Relaxed surfaces of MgCl2 (P42/mnm)

Miller indices refer to the conventional cell with roughly a = 5.9 Å, c = 3.7 Å. A slab's termination, or an adsorbate's site, needn't be the most stable one. Unless it was free, the lattice is the bulk crystal's, which may come from another functional.

A (110) slab (16 Cl and 8 Mg atoms), relaxed in r2SCAN:
24
Lattice="3.7143 0 0 0 8.4099 0 0 0 30.2492" pbc="T T F"
Cl 0 0 7.081
Mg 1.857 0 8.597
Cl 1.857 2.617 8.64
Cl 1.857 5.792 8.64
Mg 0 4.205 9.014
Cl 0 0 10.399
Cl 0 4.205 11.433
Mg 0 0 12.885
Cl 1.857 1.664 12.998
Cl 1.857 6.746 12.998
Mg 1.857 4.205 13.127
Cl 0 4.205 14.744
Cl 0 0 15.505
Mg 1.857 0 17.122
Cl 1.857 2.541 17.251
Cl 1.857 5.869 17.251
Mg 0 4.205 17.364
Cl 0 0 18.816
Cl 0 4.205 19.85
Mg 0 0 21.236
Cl 1.857 1.588 21.609
Cl 1.857 6.822 21.609
Mg 1.857 4.205 21.652
Cl 0 4.205 23.168

A (100) slab (12 Cl and 6 Mg atoms), relaxed in r2SCAN:
18
Lattice="3.7143 0 0 0 5.9467 0 0 0 31.5303" pbc="T T F"
Cl 1.857 4.987 7.078
Mg 0 5.818 8.359
Cl 1.857 1.395 9.269
Cl 0 4.26 10.262
Mg 1.857 2.906 11.266
Cl 0 1.634 12.332
Cl 1.857 4.603 13.209
Mg 0 5.882 14.269
Cl 1.857 1.211 15.334
Cl 0 4.184 16.196
Mg 1.857 2.908 17.262
Cl 0 1.63 18.321
Cl 1.857 4.608 19.199
Mg 0 5.879 20.264
Cl 1.857 1.287 21.268
Cl 0 4.368 22.261
Mg 1.857 2.844 23.171
Cl 0 2.014 24.452

A (210) slab (20 Cl and 10 Mg atoms), relaxed in r2SCAN with the first 13 atoms held:
30
Lattice="3.7143 0 0 0 13.2972 0 0 0 28.3837" pbc="T T F"
Mg 1.857 1.33 11.673
Cl 1.857 3.747 12.479
Cl 0 9.832 12.76
Mg 0 5.319 13.003
Cl 0 0.806 13.245
Cl 1.857 6.891 13.527
Mg 1.857 9.308 14.333
Cl 1.857 11.725 15.138
Cl 0 4.513 15.42
Mg 0 0 15.662
Cl 0 8.784 15.905
Cl 1.857 1.572 16.186
Mg 1.857 3.989 16.992
Cl 1.857 1.174 6.942
Cl 0 7.181 7.443
Mg 0 2.505 7.734
Cl 1.857 4.187 8.044
Mg 1.857 6.585 8.842
Cl 1.857 9.243 9.622
Cl 0 1.855 10.124
Mg 0 10.582 10.438
Cl 0 6.165 10.602
Cl 1.857 12.246 10.699
Cl 1.857 6.483 18.024
Cl 0 12.456 18.055
Mg 0 8.048 18.213
Cl 0 3.545 18.505
Cl 1.857 9.455 19.158
Mg 1.857 11.924 19.703
Cl 0 11.957 21.227

A (310) slab (24 Cl and 12 Mg atoms), relaxed in r2SCAN with the first 16 atoms held:
36
Lattice="3.7143 0 0 0 18.8051 0 0 0 27.8264" pbc="T T F"
Mg 1.857 0 11.662
Mg 0 9.403 11.662
Cl 0 13.905 12.06
Cl 1.857 10.885 12.403
Cl 1.857 2.279 12.802
Cl 0 18.064 13.144
Mg 0 3.761 13.543
Mg 1.857 13.164 13.543
Cl 0 8.263 13.941
Cl 1.857 5.243 14.284
Cl 1.857 15.442 14.682
Cl 0 12.422 15.025
Mg 1.857 7.522 15.423
Mg 0 16.925 15.423
Cl 0 2.622 15.821
Cl 1.857 18.407 16.164
Cl 1.857 0.479 6.964
Mg 0 1.697 7.927
Cl 0 6.389 8.265
Cl 1.857 3.335 8.424
Cl 1.857 13.797 8.828
Mg 1.857 5.586 9.565
Mg 0 14.977 9.809
Cl 0 0.763 10.211
Cl 1.857 16.599 10.403
Cl 1.857 8.284 10.585
Cl 0 4.97 11.249
Cl 1.857 9.86 16.794
Cl 0 6.921 16.872
Mg 0 11.366 17.205
Mg 1.857 1.795 17.313
Cl 0 15.778 17.687
Cl 1.857 12.638 18.332
Cl 0 1.499 18.83
Mg 1.857 14.979 19.237
Cl 0 14.8 20.747
